Relaxed crystal structures

Dy3Sc2S7 (C2/m), relaxed in r2SCAN:
{"group": "C2/m", "cell": {"a": 12.405, "b": 3.733, "c": 11.367, "beta": 105.13}, "sites": [["Dy", "2a", 0, 0, 0], ["Dy", "4i", 0.3035, 0, 0.2012], ["Sc", "4i", 0.1108, 0, 0.4289], ["S", "2d", 0, 0.5, 0.5], ["S", "4i", 0.0332, 0, 0.7767], ["S", "4i", 0.2635, 0, 0.6379], ["S", "4i", 0.338, 0, 0.946]]}

Sb5Se5S2 (C2/m), relaxed in r2SCAN:
{"group": "C2/m", "cell": {"a": 13.461, "b": 4.207, "c": 12.378, "beta": 105}, "sites": [["Sb", "2a", 0, 0, 0], ["Sb", "4i", 0.1248, 0, 0.441], ["Sb", "4i", 0.3431, 0, 0.1631], ["Se", "2d", 0, 0.5, 0.5], ["Se", "4i", 0.2617, 0, 0.6366], ["Se", "4i", 0.3467, 0, 0.9496], ["S", "4i", 0.0391, 0, 0.7954]]}

Sb5Se5S2 (P1), relaxed in r2SCAN:
{"group": "P1", "cell": {"a": 7.174, "b": 8.773, "c": 12.804, "alpha": 91.76, "beta": 100.53, "gamma": 108.35}, "sites": [["Sb", "1a", 0, 0.015, 0.012], ["Sb", "1a", 0.0282, 0.534, -0.0772], ["Sb", "1a", 0.2676, 0.0949, 0.4216], ["Sb", "1a", 0.6887, 0.9543, 0.5429], ["Sb", "1a", 0.2003, 0.5845, 0.4153], ["Sb", "1a", 0.7368, 0.4736, 0.5283], ["Sb", "1a", 0.2823, 0.9129, 0.8052], ["Sb", "1a", 0.6724, 0.2624, 0.0937], ["Sb", "1a", 0.2977, 0.3726, 0.8449], ["Sb", "1a", 0.728, 0.705, 0.1678], ["Se", "1a", -0.0736, 0.7313, 0.4371], ["Se", "1a", 1.0034, 0.3317, 0.5038], ["Se", "1a", 0.3634, 0.3695, 0.0535], ["Se", "1a", 0.6997, 0.7406, 0.9601], ["Se", "1a", 0.3068, 0.9079, 0.0125], ["Se", "1a", 0.7194, 0.2625, 0.8948], ["Se", "1a", 0.4622, 0.364, 0.3486], ["Se", "1a", 0.4568, 0.6867, 0.599], ["Se", "1a", 0.473, 0.9259, 0.3508], ["Se", "1a", 0.5096, 0.1482, 0.6132], ["S", "1a", -0.0154, 0.6653, 0.7533], ["S", "1a", 0.9335, 0.5244, 0.169], ["S", "1a", 0.0652, 0.0897, 0.7888], ["S", "1a", 1.0042, 0.9669, 0.2049]]}
